Relaxed crystal structures

Zr3Sb (I-4), relaxed in r2SCAN:
{"group": "I-4", "cell": {"a": 11.403, "c": 5.71}, "sites": [["Zr", "8g", 0.0804, 0.1063, 0.211], ["Zr", "8g", 0.3577, 0.0257, 0.9742], ["Zr", "8g", 0.1835, 0.2158, 0.7619], ["Sb", "8g", 0.29, 0.0362, 0.4717]]}

Zr3Sb (P42/n), relaxed in r2SCAN:
{"group": "P4_2/n", "origin": 2, "cell": {"a": 11.368, "c": 5.737}, "sites": [["Zr", "8g", 0.0354, 0.5662, 0.2449], ["Zr", "8g", 0.1051, 0.2242, 0.0441], ["Zr", "8g", 0.1469, 0.6696, 0.711], ["Sb", "8g", 0.0458, 0.2104, 0.5447]]}

Zr3Sb (P42/n), relaxed in PBEsol:
{"group": "P4_2/n", "origin": 2, "cell": {"a": 11.238, "c": 5.67}, "sites": [["Zr", "8g", 0.0358, 0.5657, 0.2442], ["Zr", "8g", 0.1052, 0.2249, 0.0447], ["Zr", "8g", 0.1476, 0.6695, 0.7085], ["Sb", "8g", 0.0457, 0.2111, 0.5459]]}

Zr3As (Cmcm), relaxed in r2SCAN:
{"group": "Cmcm", "cell": {"a": 3.686, "b": 10.565, "c": 8.617}, "sites": [["Zr", "4c", 0, 0.4393, 0.25], ["Zr", "8f", 0, 0.1368, 0.0401], ["As", "4c", 0, 0.7293, 0.25]]}

Zr3Al (Pm-3n), relaxed in r2SCAN:
{"group": "Pm-3n", "cell": {"a": 5.543}, "sites": [["Zr", "6c", 0.25, 0, 0.5], ["Al", "2a", 0, 0, 0]]}

Zr3As (P4/nmm), relaxed in r2SCAN:
{"group": "P4/nmm", "origin": 2, "cell": {"a": 3.779, "c": 12.461}, "sites": [["Zr", "2c", 0.25, 0.25, 0.1303], ["Zr", "2c", 0.25, 0.25, 0.6901], ["Zr", "2c", 0.25, 0.25, 0.4382], ["As", "2c", 0.25, 0.25, 0.9081]]}
